Relaxed surfaces of MnCdGeO4 (Imma)

Miller indices refer to the conventional cell with roughly a = 6.1 Å, b = 12.3 Å, c = 8.9 Å. A slab's termination, or an adsorbate's site, needn't be the most stable one. Unless it was free, the lattice is the bulk crystal's, which may come from another functional.

A (001) slab (12 Cd, 12 Ge, 12 Mn and 48 O atoms), relaxed in r2SCAN+rVV10+U:
84
Lattice="6.1128 0 0 0 12.3097 0 0 0 27.8226" pbc="T T F"
O 3.835 11.25 7.12
O 2.258 7.055 7.154
O 4.837 8.252 7.406
O 1.268 10.067 7.416
Mn 0.605 7.881 7.628
Mn 5.502 10.457 7.571
Ge 3.458 7.614 8.249
Ge 2.655 10.708 8.243
O 0.004 3.01 8.768
Cd 4.498 1.342 9.215
Cd 1.63 4.686 9.209
O 3.056 9.163 9.205
O 5.915 11.892 9.32
Cd 1.327 1.471 9.402
Cd 4.799 4.549 9.424
O 3.403 6.248 9.439
O 0.196 6.418 9.352
O 2.721 12.087 9.417
O 3.06 3.015 9.629
O 0.001 9.145 9.826
Ge 6.046 10.736 10.649
Ge 0.067 7.572 10.684
Mn 3.059 9.151 11.342
Mn 3.114 6.048 11.644
O 4.696 7.542 11.62
O 1.569 7.55 11.594
O 1.42 10.775 11.582
O 4.545 10.765 11.563
Mn 3.002 12.278 11.626
O 1.446 1.486 11.709
O 4.632 1.466 11.656
O 4.67 4.535 11.732
O 1.485 4.555 11.68
Mn 3.056 3.01 11.861
Ge 6.079 1.445 12.678
Ge 0.037 4.567 12.701
O 3.058 9.152 13.45
O 0.001 3 13.617
O 3.062 0.16 13.847
O 6.094 0.156 13.864
O 0.021 5.84 13.908
O 3.055 5.855 13.888
Cd 1.536 7.582 13.908
Cd 4.585 7.58 13.917
Cd 1.52 10.728 13.861
Cd 4.589 10.723 13.86
O 3.064 3.015 14.121
O 0.003 9.136 14.327
Ge 3.08 1.444 15.042
Ge 3.04 4.561 15.069
Mn 6.09 2.975 15.876
O 1.591 1.481 15.992
O 4.517 4.535 16.045
O 4.523 1.464 16.057
O 1.585 4.536 16.081
Mn 6.087 6.044 16.144
O 1.6 10.745 16.132
O 4.604 10.74 16.149
Mn 0.013 12.283 16.107
O 4.51 7.542 16.236
O 1.528 7.55 16.242
Mn 0.013 9.173 16.443
Ge 3.094 10.761 17.047
Ge 3.021 7.597 17.163
O 3.077 9.203 17.975
O 0.002 2.957 18.114
Cd 1.741 1.437 18.302
O 3.165 11.964 18.299
O 0.259 12.115 18.272
Cd 4.463 4.503 18.351
O 5.907 6.207 18.394
O 2.928 6.361 18.443
Cd 1.504 4.567 18.452
O 0.082 9.174 18.596
Cd 4.667 1.265 18.654
O 3.085 2.988 18.985
Ge 5.891 7.625 19.514
Ge 0.286 10.814 19.536
Mn 3.483 10.137 20.038
O 4.417 8.109 20.327
Mn 2.729 7.262 20.371
O 5.007 11.278 20.423
O 1.659 10.531 20.494
O 0.903 7.141 20.722

A (001) slab (12 Cd, 12 Ge, 12 Mn and 48 O atoms, net moment 2 μB), relaxed in r2SCAN+rVV10+U with the first 30 atoms held:
84
Lattice="6.1128 0 0 0 12.3097 0 0 0 28.0088" pbc="T T F"
O 3.056 3.077 11.671
O 0 9.232 11.857
Ge 3.056 1.493 12.571
Ge 3.056 4.662 12.571
Mn 0 3.077 13.309
O 1.579 1.509 13.527
O 4.534 1.509 13.527
O 1.579 4.646 13.527
O 4.534 4.646 13.527
Mn 0 0 13.64
Mn 0 6.155 13.64
O 1.579 7.663 13.753
O 4.534 7.663 13.753
O 1.579 10.801 13.753
O 4.534 10.801 13.753
Mn 0 9.232 13.971
Ge 3.056 7.648 14.709
Ge 3.056 10.817 14.709
O 0 3.077 15.423
O 3.056 9.232 15.61
Cd 1.528 1.516 15.881
Cd 4.585 1.516 15.881
Cd 1.528 4.639 15.881
Cd 4.585 4.639 15.881
O 0 6.353 15.862
O 3.056 6.353 15.899
O 0 12.111 15.862
O 3.056 12.111 15.899
O 0 9.232 16.152
O 3.056 3.077 16.338
O 0 9.232 7.154
Ge 0 7.666 8.045
Ge 0 10.798 8.045
O 1.561 7.676 8.989
O 4.551 7.676 8.989
Mn 3.056 9.232 8.957
O 1.561 10.789 8.989
O 4.551 10.789 8.989
Mn 3.056 0.143 9.24
Mn 3.056 6.012 9.24
O 1.522 1.556 9.286
O 4.591 1.556 9.286
O 1.522 4.599 9.286
O 4.591 4.599 9.286
Mn 3.056 3.077 9.525
Ge 0 1.521 10.17
Ge 0 4.634 10.17
O 3.056 9.232 11.012
O 0 3.077 11.126
O 0 0.197 11.361
O 3.056 0.183 11.404
O 0 5.958 11.361
O 3.056 5.971 11.404
Cd 1.518 7.654 11.398
Cd 4.594 7.654 11.398
Cd 1.518 10.81 11.398
Cd 4.594 10.81 11.398
Ge 0 7.651 17.031
Ge 0 10.813 17.031
O 1.5 7.677 17.95
O 4.613 7.677 17.95
Mn 3.056 9.232 17.877
O 1.5 10.787 17.95
O 4.613 10.787 17.95
Mn 3.056 6.215 18.084
Mn 3.056 12.249 18.084
O 1.516 1.473 18.187
O 4.597 1.473 18.187
O 1.516 4.682 18.187
O 4.597 4.682 18.187
Mn 3.056 3.077 18.395
Ge 0 1.485 19.171
Ge 0 4.67 19.171
O 0 3.077 19.95
O 3.056 6.246 19.85
O 3.056 12.219 19.85
O 3.056 9.232 20.058
O 0 0.188 20.315
O 0 5.967 20.315
Cd 1.463 7.652 20.357
Cd 4.65 7.652 20.357
Cd 1.463 10.812 20.357
Cd 4.65 10.812 20.357
O 0 9.232 20.87

A (100) slab (16 Cd, 16 Ge, 16 Mn and 64 O atoms), relaxed in r2SCAN+rVV10+U:
112
Lattice="8.9618 0 0 0 12.3097 0 0 0 26.6056" pbc="T T F"
O 4.294 1.463 7.336
Cd 5.644 3.079 7.31
O 4.289 4.69 7.331
O 4.668 7.618 7.336
Cd 3.318 9.233 7.31
O 4.672 10.844 7.331
O 7.349 3.078 8.584
O 1.612 9.233 8.584
O 1.969 0.263 8.696
Ge 3.246 1.474 8.676
Ge 3.246 4.681 8.674
O 1.968 5.892 8.696
O 6.993 6.418 8.696
Ge 5.716 7.629 8.676
Ge 5.716 10.836 8.674
O 6.994 12.047 8.696
O 2.313 3.077 8.751
O 6.649 9.232 8.751
Mn 0 0 9.038
Mn 0 6.155 9.038
Mn 0.297 3.078 9.113
Mn 8.665 9.233 9.113
Cd 6.555 1.495 10.044
Cd 6.556 4.659 10.045
Cd 2.406 7.65 10.044
Cd 2.406 10.814 10.045
O 4.226 1.492 10.181
O 4.227 4.664 10.178
O 4.735 7.646 10.181
O 4.735 10.819 10.178
O 0.027 1.522 10.459
O 0.027 4.633 10.46
O 8.935 7.677 10.459
O 8.935 10.788 10.46
O 6.268 3.077 11.645
O 2.694 9.232 11.645
Mn 4.481 0 11.733
Mn 4.133 3.078 11.69
Mn 4.481 6.155 11.733
Mn 4.829 9.233 11.69
O 2.22 0.152 11.782
O 1.944 3.078 11.818
O 2.221 6.003 11.782
O 6.741 6.307 11.782
O 7.017 9.232 11.818
O 6.741 12.158 11.782
Ge 1.075 1.474 11.882
Ge 1.075 4.681 11.882
Ge 7.886 7.629 11.882
Ge 7.886 10.836 11.882
O 0.115 1.516 13.346
O 4.366 1.516 13.26
Cd 6.721 1.577 13.303
O 0.115 4.639 13.346
O 4.366 4.638 13.26
Cd 6.722 4.577 13.303
Cd 2.241 7.732 13.303
O 4.596 7.671 13.26
O 8.847 7.671 13.346
Cd 2.24 10.732 13.303
O 4.596 10.793 13.26
O 8.847 10.794 13.346
Ge 3.405 1.473 14.724
Ge 3.405 4.681 14.724
Ge 5.556 7.628 14.724
Ge 5.556 10.836 14.724
O 2.26 0.152 14.824
O 2.536 3.077 14.788
O 2.26 6.003 14.823
O 6.702 6.307 14.824
O 6.425 9.232 14.788
O 6.701 12.157 14.823
Mn 0 0 14.873
Mn 0.348 3.077 14.916
Mn 0 6.155 14.873
Mn 8.614 9.232 14.916
O 7.175 3.077 14.961
O 1.787 9.232 14.961
O 4.454 1.522 16.146
O 4.454 4.633 16.146
O 4.508 7.677 16.146
O 4.508 10.788 16.146
O 0.254 1.491 16.427
O 0.255 4.663 16.425
O 8.708 7.645 16.427
O 8.707 10.818 16.425
Cd 6.887 1.495 16.56
Cd 6.887 4.659 16.561
Cd 2.075 7.65 16.56
Cd 2.074 10.814 16.561
Mn 4.184 3.077 17.492
Mn 4.778 9.232 17.492
Mn 4.481 0 17.568
Mn 4.48 6.155 17.568
O 2.513 0.263 17.91
Ge 1.235 1.474 17.932
O 2.168 3.078 17.855
Ge 1.235 4.681 17.93
O 2.512 5.892 17.91
O 6.449 6.418 17.91
Ge 7.726 7.628 17.932
O 6.793 9.232 17.855
Ge 7.727 10.836 17.93
O 6.45 12.047 17.91
O 6.093 3.077 18.021
O 2.869 9.232 18.021
O 0.191 1.465 19.275
Cd 7.799 3.076 19.296
O 0.187 4.692 19.27
O 8.77 7.62 19.275
Cd 1.163 9.231 19.296
O 8.775 10.846 19.27

A (120) slab (20 Cd, 20 Ge, 20 Mn and 80 O atoms), relaxed in r2SCAN+rVV10+U:
140
Lattice="8.9618 0 0 0 17.3492 0 0 0 25.2878" pbc="T T F"
Ge 2.721 3.642 7.295
Ge 6.241 12.317 7.295
Cd 6.417 4.248 8.146
Cd 2.544 12.922 8.146
O 7.37 2.417 8.182
O 0.888 4.184 8.163
O 6.01 6.293 8.176
O 1.591 11.092 8.182
O 8.074 12.859 8.163
O 2.952 14.967 8.176
Cd 6.775 0.173 8.264
Cd 2.187 8.848 8.264
O 2.388 2.035 8.35
O 3.964 4.522 8.362
O 2.283 6.584 8.447
O 4.405 8.565 8.434
O 6.574 10.709 8.35
O 4.998 13.197 8.362
O 6.679 15.259 8.447
O 4.557 17.24 8.434
O 8.934 0.462 8.452
Mn 0.317 2.232 8.46
Mn 4.236 6.508 8.458
O 0.028 9.137 8.452
Mn 8.645 10.907 8.46
Mn 4.725 15.183 8.458
Ge 1.229 5.488 9.348
Ge 7.733 14.162 9.348
Ge 3.43 0.941 9.36
Ge 5.531 9.615 9.36
O 0.04 6.406 10.233
O 8.921 15.081 10.233
O 2.278 0.007 10.313
Cd 6.69 6.422 10.35
O 6.684 8.681 10.313
Cd 2.272 15.096 10.35
O 4.384 2.042 10.366
Mn 8.895 8.637 10.429
O 4.577 10.717 10.366
Mn 0.067 17.312 10.429
Cd 6.761 2.124 10.498
O 6.244 4.243 10.482
Mn 4.154 4.267 10.538
Cd 2.201 10.799 10.498
O 2.718 12.917 10.482
Mn 4.808 12.942 10.538
O 0.125 2.292 10.582
O 2.016 4.446 10.617
O 4.302 6.53 10.574
O 2.166 8.541 10.631
O 8.837 10.966 10.582
O 6.945 13.121 10.617
O 4.659 15.204 10.574
O 6.796 17.216 10.631
Ge 3.35 7.63 11.552
Ge 5.612 16.304 11.552
Ge 1.085 3.283 11.66
Ge 7.877 11.957 11.66
O 2.271 2.29 12.494
O 6.691 10.965 12.494
O 4.629 0 12.574
O 8.867 0.005 12.59
Mn 4.481 2.154 12.644
Mn 0.273 6.491 12.644
O 2.431 6.491 12.644
O 7.163 6.491 12.644
Cd 6.681 8.648 12.599
O 0.095 8.68 12.59
O 4.333 8.675 12.574
Mn 4.481 10.828 12.644
O 1.798 15.166 12.644
O 6.53 15.166 12.644
Mn 8.689 15.166 12.644
Cd 2.281 17.322 12.599
O 0.095 4.302 12.698
O 4.333 4.308 12.714
Cd 6.681 4.334 12.688
Cd 2.281 13.009 12.688
O 4.629 12.982 12.714
O 8.867 12.977 12.698
O 6.691 2.017 12.793
O 2.271 10.692 12.793
Ge 7.877 1.025 13.628
Ge 1.085 9.699 13.628
Ge 3.35 5.352 13.736
Ge 5.612 14.027 13.736
Mn 4.808 0.04 14.749
O 8.837 2.016 14.705
O 2.166 4.441 14.657
O 4.302 6.452 14.713
O 2.016 8.536 14.671
Mn 4.154 8.715 14.749
O 0.125 10.691 14.705
O 6.796 13.115 14.657
O 4.659 15.127 14.713
O 6.945 17.21 14.671
O 2.718 0.065 14.806
Cd 2.201 2.183 14.79
O 6.244 8.74 14.806
Cd 6.761 10.858 14.79
O 4.577 2.265 14.922
Mn 8.895 4.345 14.859
Cd 6.69 6.56 14.938
O 4.384 10.94 14.922
Mn 0.067 13.02 14.859
Cd 2.272 15.235 14.938
O 6.684 4.301 14.974
O 2.278 12.975 14.974
O 0.04 6.576 15.055
O 8.921 15.251 15.055
Ge 5.531 3.367 15.928
Ge 1.229 7.494 15.939
Ge 3.43 12.042 15.928
Ge 7.733 16.169 15.939
Mn 8.645 2.076 16.828
O 0.028 3.845 16.836
O 2.283 6.398 16.841
Mn 4.236 6.474 16.829
Mn 0.317 10.75 16.828
O 8.934 12.52 16.836
Mn 4.725 15.149 16.829
O 6.679 15.072 16.841
O 6.574 2.273 16.937
O 4.405 4.417 16.854
O 3.964 8.46 16.926
O 2.388 10.947 16.937
O 4.557 13.091 16.854
O 4.998 17.135 16.926
Cd 2.187 4.134 17.024
Cd 6.775 12.809 17.024
Cd 2.544 0.06 17.142
O 8.074 0.123 17.125
O 1.591 1.89 17.106
O 6.01 6.689 17.112
Cd 6.417 8.734 17.142
O 0.888 8.798 17.125
O 7.37 10.565 17.106
O 2.952 15.364 17.112
Ge 6.241 0.665 17.993
Ge 2.721 9.34 17.993

A (013) slab (16 Cd, 16 Ge, 16 Mn and 64 O atoms, net moment 1 μB), relaxed in r2SCAN+rVV10+U with the first 46 atoms held:
112
Lattice="6.1128 0 0 3.0564 19.0004 0 0 0 25.7285" pbc="T T F"
O 6.113 16.646 10.837
Mn 3.056 3.969 10.877
Cd 4.585 15.02 10.913
Cd 7.641 15.02 10.913
O 1.478 5.545 11.035
O 4.635 5.545 11.035
Ge 6.113 2.255 11.22
Mn 3.056 7.038 11.281
Ge 6.113 11.821 11.342
O 1.478 8.531 11.527
O 4.635 8.531 11.527
Cd 4.585 18.056 11.649
Cd 7.641 18.056 11.649
Mn 3.056 10.107 11.685
O 3.056 16.43 11.725
O 3.056 0.725 12.036
Ge 6.113 5.335 11.968
O 6.113 0.717 12.071
O 4.635 11.58 12.267
O 7.591 11.58 12.267
O 6.113 3.583 12.469
Mn 3.056 13.019 12.733
O 3.056 3.455 12.996
O 4.635 14.459 13.198
O 7.591 14.459 13.198
O 3.056 6.321 13.394
O 6.113 6.313 13.429
Ge 3.056 1.703 13.497
O 3.056 9.608 13.74
Cd 1.528 7.982 13.816
Cd 4.585 7.982 13.816
Mn 3.056 15.932 13.78
O 4.635 17.508 13.938
O 7.591 17.508 13.938
Ge 6.113 14.218 14.123
Mn 0 0 14.184
Ge 3.056 4.783 14.245
O 1.579 1.493 14.43
O 4.534 1.493 14.43
Mn 6.113 3.069 14.588
O 6.113 9.392 14.628
Cd 4.585 11.018 14.552
Cd 7.641 11.018 14.552
O 3.056 12.688 14.939
Ge 6.113 17.298 14.871
O 6.113 12.679 14.974
O 3.056 17.573 7.325
O 4.586 9.659 7.512
O 7.64 9.659 7.512
O 6.113 1.464 7.709
Ge 3.056 15.822 7.688
O 6.113 4.736 7.859
Cd 1.47 3.122 8.028
Cd 4.643 3.122 8.028
Mn 6.113 10.795 7.972
O 3.056 1.624 8.165
O 4.626 12.401 8.199
O 7.6 12.401 8.199
Ge 3.056 9.373 8.293
Mn 6.113 13.844 8.428
Ge 3.056 18.919 8.473
O 4.637 15.567 8.556
O 7.589 15.567 8.556
O 3.056 4.603 8.743
Cd 1.48 6.192 8.69
Cd 4.632 6.192 8.69
Mn 6.113 17.128 8.847
Ge 3.056 12.296 9.036
O 3.056 7.747 9.055
O 6.113 7.707 9.218
O 4.577 18.664 9.426
O 7.649 18.664 9.426
O 3.056 10.608 9.671
Mn 3.056 1.126 9.86
O 6.113 10.49 10.124
O 1.508 2.501 10.361
O 4.605 2.501 10.361
O 3.056 13.385 10.456
Ge 6.113 8.732 10.595
O 6.113 13.388 10.55
O 1.559 4.517 15.129
O 4.554 4.517 15.129
O 6.113 15.56 15.376
Mn 6.113 5.928 15.576
O 3.056 15.437 15.909
O 1.541 7.375 16.048
O 4.571 7.375 16.048
O 6.113 18.32 16.304
Ge 3.056 13.659 16.428
O 3.056 18.336 16.467
Mn 6.113 8.896 16.604
Cd 1.566 1.011 16.721
Cd 4.547 1.011 16.721
O 6.113 2.527 16.733
O 4.639 10.443 16.907
O 7.587 10.443 16.907
Ge 3.056 7.161 17.008
Mn 6.113 12.055 17.056
Ge 3.056 16.711 17.194
O 6.113 5.471 17.308
O 4.573 13.506 17.31
O 7.653 13.506 17.31
Mn 6.113 14.936 17.422
Cd 1.594 4.023 17.465
Cd 4.519 4.023 17.465
O 3.056 2.34 17.669
O 3.056 5.629 17.825
Ge 3.056 10.249 17.837
O 4.566 16.458 18.074
O 7.66 16.458 18.074
O 3.056 8.482 18.17
Mn 6.113 17.681 18.241
